Relaxed structures: Pnnm Ti2Se(100) on Fm-3m Cu(110)

1 cell of Ti2Se(100) on 6 of Cu(110), with [001] along [001]; the film is strained by +4.5% and +4.0% in the plane and −2.6% along its normal. The learned potential PET-MAD placed the film on the substrate, for up to three pairs of terminations. DFT then relaxed up to 6 Å on each side of the interface, with the rest of the substrate held and the rest of the film rigid, and the same atoms of each slab alone.

The interface (60 Cu, 12 Se and 24 Ti atoms), relaxed in r2SCAN+rVV10:
96
Lattice="0 3.5694 0 -15.1436 0 0 0 0 36" pbc="T T F"
Cu -13.878 1.783 6.508
Cu -11.354 1.783 6.508
Cu -8.83 1.783 6.508
Cu -6.306 1.783 6.508
Cu -3.782 1.783 6.508
Cu -1.258 1.783 6.508
Cu -15.14 3.568 7.643
Cu -12.616 3.568 7.643
Cu -10.092 3.568 7.643
Cu -7.568 3.568 7.643
Cu -5.044 3.568 7.643
Cu -2.52 3.568 7.643
Cu -13.877 1.785 8.941
Cu -11.353 1.785 8.941
Cu -8.829 1.785 8.941
Cu -6.305 1.785 8.941
Cu -3.781 1.785 8.941
Cu -1.257 1.785 8.941
Cu -12.618 0 10.176
Cu -10.094 0 10.176
Cu -7.57 0 10.176
Cu -5.046 0 10.176
Cu -2.523 0 10.176
Cu 0.001 0 10.176
Cu -13.882 1.785 11.414
Cu -11.358 1.785 11.414
Cu -8.834 1.785 11.414
Cu -6.31 1.785 11.414
Cu -3.786 1.785 11.414
Cu -1.262 1.785 11.414
Cu -10.108 0 12.631
Cu -7.553 0 12.631
Cu -12.645 0 12.684
Cu -5.025 0 12.693
Cu -2.507 0 12.704
Cu -0.004 0 12.713
Cu -8.825 1.784 13.839
Cu -11.39 1.784 13.897
Cu -6.267 1.784 13.915
Cu -13.901 1.784 13.991
Cu -3.766 1.784 13.958
Cu -1.253 1.784 14.005
Cu -10.115 3.569 15.053
Cu -7.548 3.569 15.057
Cu -12.649 3.569 15.215
Cu -5.012 3.569 15.24
Cu -2.503 3.569 15.239
Cu -15.136 3.569 15.289
Cu -8.861 1.784 16.276
Cu -11.407 1.784 16.393
Cu -6.277 1.784 16.446
Cu -3.771 1.784 16.519
Cu -13.855 1.784 16.587
Cu -1.215 1.784 16.589
Cu -10.215 3.569 17.421
Cu -7.591 3.568 17.4
Cu -2.434 3.568 17.723
Cu -15.013 3.568 17.838
Cu -12.539 3.569 17.797
Cu -5.187 3.568 17.867
Ti -3.866 1.783 19.132
Se -8.934 3.567 19.263
Ti -6.876 1.783 19.377
Ti -0.668 1.783 19.613
Ti -10.974 1.781 19.693
Ti -13.48 3.566 20.088
Se -2.488 3.568 20.359
Ti -5.203 3.568 20.762
Ti -8.437 3.566 21.578
Se -11.315 3.566 21.704
Ti -0.443 3.567 21.953
Ti -2.883 1.783 22.165
Ti -13.304 1.781 22.287
Ti -6.528 1.783 22.832
Ti -9.947 1.78 23.229
Se -4.564 3.568 23.204
Se -0.567 1.783 23.828
Se -8.19 3.565 24.077
Ti -2.35 3.568 24.592
Se -12.102 1.778 24.674
Ti -14.144 3.567 25.096
Ti -5.77 0.002 25.408
Ti -10.48 3.562 25.826
Ti -8.069 1.779 25.871
Se -3.74 1.784 25.976
Ti -1.017 1.779 26.427
Ti -12.945 1.78 27.021
Ti -5.735 1.783 27.595
Se -9.964 1.78 27.802
Ti -3.209 3.567 27.758
Ti -7.971 3.565 27.993
Ti -14.924 3.568 28.321
Ti -11.72 3.565 28.617
Se -1.7 1.783 28.981
Se -5.507 3.566 29.285
Se -13.356 1.779 29.593

The strained slab of Pnnm Ti2Se(100) alone (12 Se and 24 Ti atoms), relaxed in r2SCAN+rVV10:
36
Lattice="0 3.5694 0 -15.1436 0 0 0 0 24" pbc="T T F"
Se -8.912 3.564 6.586
Ti -4.104 1.781 6.927
Ti -7.108 1.78 7.444
Ti -0.331 1.781 7.686
Se -2.42 3.566 7.844
Ti -10.325 1.779 7.896
Ti -13.314 3.565 7.974
Ti -5.202 3.565 8.517
Ti -8.426 3.565 9.194
Se -11.165 3.564 9.576
Ti -2.891 1.781 9.749
Ti -0.404 3.566 9.715
Ti -13.232 1.78 10.046
Ti -6.461 1.781 10.529
Se -4.486 3.566 10.931
Ti -9.862 1.779 11.082
Se -0.522 1.781 11.595
Se -8.09 3.564 11.757
Ti -2.305 3.567 12.335
Se -12.057 1.777 12.417
Ti -14.099 3.565 12.839
Ti -5.725 0.001 13.151
Ti -8.024 1.778 13.614
Ti -10.435 3.561 13.569
Se -3.695 1.783 13.719
Ti -0.972 1.778 14.17
Ti -12.9 1.779 14.764
Ti -5.691 1.782 15.338
Se -9.919 1.779 15.545
Ti -3.165 3.565 15.501
Ti -7.926 3.564 15.736
Ti -14.88 3.566 16.064
Ti -11.675 3.564 16.359
Se -1.655 1.782 16.724
Se -5.462 3.565 17.028
Se -13.312 1.778 17.336

The interface (60 Cu, 12 Se and 24 Ti atoms), relaxed in r2SCAN+rVV10:
96
Lattice="0 3.5694 0 -15.1436 0 0 0 0 38.4" pbc="T T F"
Cu -13.878 1.783 7.48
Cu -11.354 1.783 7.48
Cu -8.83 1.783 7.48
Cu -6.306 1.783 7.48
Cu -3.782 1.783 7.48
Cu -1.258 1.783 7.48
Cu -15.14 3.568 8.616
Cu -12.616 3.568 8.616
Cu -10.092 3.568 8.616
Cu -7.568 3.568 8.616
Cu -5.044 3.568 8.616
Cu -2.52 3.568 8.616
Cu -13.877 1.785 9.913
Cu -11.353 1.785 9.913
Cu -8.829 1.785 9.913
Cu -6.305 1.785 9.913
Cu -3.781 1.785 9.913
Cu -1.257 1.785 9.913
Cu -12.618 0 11.148
Cu -10.094 0 11.148
Cu -7.57 0 11.148
Cu -5.046 0 11.148
Cu -2.523 0 11.148
Cu 0.001 0 11.148
Cu -13.882 1.785 12.386
Cu -11.358 1.785 12.386
Cu -8.834 1.785 12.386
Cu -6.31 1.785 12.386
Cu -3.786 1.785 12.386
Cu -1.262 1.785 12.386
Cu -12.597 0.003 13.586
Cu -2.551 0 13.617
Cu 0.001 0.001 13.607
Cu -10.053 0.006 13.68
Cu -7.562 0.007 13.725
Cu -5.078 0 13.696
Cu -13.868 1.79 14.826
Cu -1.278 1.785 14.81
Cu -11.297 1.795 14.873
Cu -3.836 1.783 14.905
Cu -8.792 1.803 15.025
Cu -6.327 1.79 15.037
Cu -12.574 0.012 15.985
Cu -0.002 0.006 16.052
Cu -2.582 3.564 16.053
Cu -10.009 0.03 16.231
Cu -5.102 3.566 16.292
Cu -7.549 0.022 16.387
Cu -1.338 1.778 17.244
Cu -13.864 1.809 17.292
Cu -11.176 1.824 17.38
Cu -3.9 1.761 17.429
Cu -8.762 1.825 17.702
Cu -6.308 1.798 17.733
Cu -12.364 0.04 18.279
Cu -2.697 3.522 18.421
Cu -0.228 3.559 18.434
Cu -9.996 0.05 18.894
Cu -5.035 3.532 19.026
Cu -7.52 0.046 19.058
Se -13.727 0.209 20.033
Ti -11.748 1.926 20.282
Se -1.868 0.253 20.506
Ti -8.59 1.931 20.887
Ti -3.714 2.023 21.139
Ti -0.04 2.002 21.206
Ti -6.238 0.211 21.342
Se -10.433 0.157 21.65
Ti -13.097 0.174 22.359
Ti -1.324 0.199 22.945
Se -4.138 0.207 23.101
Ti -8.395 0.195 23.307
Ti -10.859 1.954 23.493
Ti -6.124 1.99 23.641
Ti -14.417 1.978 24.28
Ti -2.729 1.982 24.609
Se -12.471 0.188 24.707
Se -8.492 1.979 25.253
Se -0.922 0.193 25.432
Ti -10.273 0.196 25.955
Se -4.881 1.975 26.056
Ti -6.893 0.195 26.476
Ti -13.655 0.197 26.917
Ti -3.267 0.189 27.188
Ti -0.813 1.977 27.255
Se -11.633 1.982 27.377
Ti -8.884 1.976 27.826
Ti -5.674 1.976 28.422
Ti -10.832 0.196 29.039
Ti -13.682 1.976 29.018
Se -2.76 1.977 29.133
Ti -0.763 0.192 29.319
Ti -7.604 0.195 29.728
Ti -4.461 0.191 30.013
Se -9.521 1.981 30.394
Se -6.066 1.976 31.01

The strained slab of Pnnm Ti2Se(100) alone (12 Se and 24 Ti atoms), relaxed in r2SCAN+rVV10:
36
Lattice="0 3.5694 0 -15.1436 0 0 0 0 25.6" pbc="T T F"
Se -13.627 0.211 7.06
Se -1.911 0.21 7.714
Ti -12.024 1.996 8.042
Ti -0.02 1.996 8.409
Ti -8.286 1.996 8.804
Se -10.373 0.211 9.042
Ti -3.278 1.995 9.02
Ti -6.118 0.211 9.089
Ti -13.192 0.211 9.67
Ti -1.277 0.211 10.3
Se -4.009 0.21 10.728
Ti -8.361 0.211 10.846
Ti -10.862 1.996 10.944
Ti -6.056 1.995 11.175
Ti -14.44 1.996 11.637
Se -12.478 0.212 12.083
Ti -2.671 1.994 12.184
Se -8.477 1.995 12.716
Se -0.908 0.21 12.896
Ti -10.259 0.213 13.418
Se -4.867 1.992 13.519
Ti -6.878 0.212 13.939
Ti -13.64 0.214 14.38
Ti -3.252 0.206 14.651
Ti -0.799 1.994 14.718
Se -11.619 1.998 14.84
Ti -8.87 1.993 15.289
Ti -5.66 1.993 15.885
Ti -10.818 0.213 16.502
Ti -13.667 1.992 16.482
Se -2.746 1.994 16.596
Ti -0.749 0.209 16.782
Ti -7.59 0.212 17.191
Ti -4.446 0.208 17.477
Se -9.507 1.998 17.857
Se -6.052 1.993 18.473

The interface (60 Cu, 12 Se and 24 Ti atoms), relaxed in r2SCAN+rVV10:
96
Lattice="0 3.5694 0 -15.1436 0 0 0 0 38.4" pbc="T T F"
Cu -13.878 1.783 7.625
Cu -11.354 1.783 7.625
Cu -8.83 1.783 7.625
Cu -6.306 1.783 7.625
Cu -3.782 1.783 7.625
Cu -1.258 1.783 7.625
Cu -15.14 3.568 8.76
Cu -12.616 3.568 8.76
Cu -10.092 3.568 8.76
Cu -7.568 3.568 8.76
Cu -5.044 3.568 8.76
Cu -2.52 3.568 8.76
Cu -13.877 1.785 10.057
Cu -11.353 1.785 10.057
Cu -8.829 1.785 10.057
Cu -6.305 1.785 10.057
Cu -3.781 1.785 10.057
Cu -1.257 1.785 10.057
Cu -12.618 0 11.292
Cu -10.094 0 11.292
Cu -7.57 0 11.292
Cu -5.046 0 11.292
Cu -2.523 0 11.292
Cu 0.001 0 11.292
Cu -13.882 1.785 12.53
Cu -11.358 1.785 12.53
Cu -8.834 1.785 12.53
Cu -6.31 1.785 12.53
Cu -3.786 1.785 12.53
Cu -1.262 1.785 12.53
Cu -12.652 3.568 13.77
Cu -10.109 3.568 13.753
Cu -7.558 3.568 13.761
Cu -5.015 3.568 13.794
Cu -0.023 3.567 13.841
Cu -2.507 3.567 13.858
Cu -11.393 1.782 14.983
Cu -8.832 1.783 14.963
Cu -6.273 1.783 14.987
Cu -13.93 1.781 15.08
Cu -3.744 1.781 15.097
Cu -1.267 1.779 15.187
Cu -12.671 3.565 16.23
Cu -10.118 3.566 16.184
Cu -7.545 3.567 16.2
Cu -5.001 3.565 16.293
Cu -0.032 3.561 16.447
Cu -2.486 3.562 16.506
Cu -11.395 1.779 17.449
Cu -8.823 1.783 17.407
Cu -6.28 1.782 17.461
Cu -3.729 1.778 17.638
Cu -13.973 1.775 17.667
Cu -1.257 1.774 17.905
Cu -9.994 0.001 18.549
Cu -7.549 0 18.585
Cu -12.73 3.559 18.611
Cu -5.072 3.562 18.741
Cu -15.128 3.558 19.192
Cu -2.434 3.554 19.255
Se -4.202 1.754 20.331
Se -11.311 3.522 20.42
Ti -13.314 1.752 20.646
Se -7.856 3.519 20.888
Ti -1.443 1.754 21.301
Ti -9.783 1.736 21.565
Ti -6.29 1.738 22.017
Se -14.664 3.534 22.017
Ti -3.776 3.535 22.059
Ti -11.954 3.529 22.764
Ti -8.591 3.523 23.373
Se -5.787 3.524 23.777
Ti -1.475 3.528 23.802
Ti -14.186 1.747 23.893
Ti -3.754 1.743 24.28
Ti -10.636 1.738 24.688
Ti -7.205 1.738 25.14
Se -12.577 3.525 25.148
Se -1.429 1.745 25.742
Se -9.005 3.521 25.898
Ti -14.772 3.527 26.442
Se -5.032 1.743 26.545
Ti -3.028 3.529 26.963
Ti -11.397 3.522 27.401
Ti -9.084 1.738 27.741
Ti -6.634 3.526 27.698
Se -13.428 1.743 27.904
Ti -1.022 1.742 28.276
Ti -4.286 1.74 28.945
Ti -11.334 1.74 29.499
Se -7.099 1.74 29.633
Ti -14.308 3.532 29.569
Ti -9.115 3.521 29.796
Ti -2.366 3.528 29.985
Ti -5.391 3.525 30.507
Se -0.556 1.744 30.856

The strained slab of Pnnm Ti2Se(100) alone (12 Se and 24 Ti atoms), relaxed in r2SCAN+rVV10:
36
Lattice="0 3.5694 0 -15.1436 0 0 0 0 24" pbc="T T F"
Se -11.377 3.509 6.588
Se -4.085 1.725 6.877
Se -7.91 3.509 7.231
Ti -13.007 1.724 7.552
Ti -9.803 1.724 7.913
Ti -1.681 1.726 8.279
Ti -6.384 1.724 8.427
Se -14.708 3.509 8.534
Ti -3.881 3.51 8.588
Ti -11.833 3.508 9.181
Ti -8.607 3.507 9.794
Se -5.872 3.509 10.23
Ti -14.184 1.725 10.44
Ti -1.528 3.512 10.369
Ti -3.811 1.726 10.78
Ti -10.603 1.722 11.139
Ti -7.226 1.722 11.632
Se -12.569 3.508 11.589
Se -1.435 1.729 12.232
Se -9.012 3.505 12.387
Ti -14.779 3.51 12.931
Se -5.038 1.726 13.034
Ti -3.034 3.513 13.452
Ti -11.403 3.505 13.89
Ti -9.091 1.721 14.23
Ti -6.64 3.509 14.187
Se -13.435 1.726 14.393
Ti -1.028 1.725 14.765
Ti -4.292 1.723 15.434
Ti -11.34 1.723 15.988
Se -7.106 1.724 16.122
Ti -14.315 3.515 16.058
Ti -9.121 3.504 16.285
Ti -2.373 3.512 16.474
Ti -5.397 3.509 16.996
Se -0.562 1.727 17.345
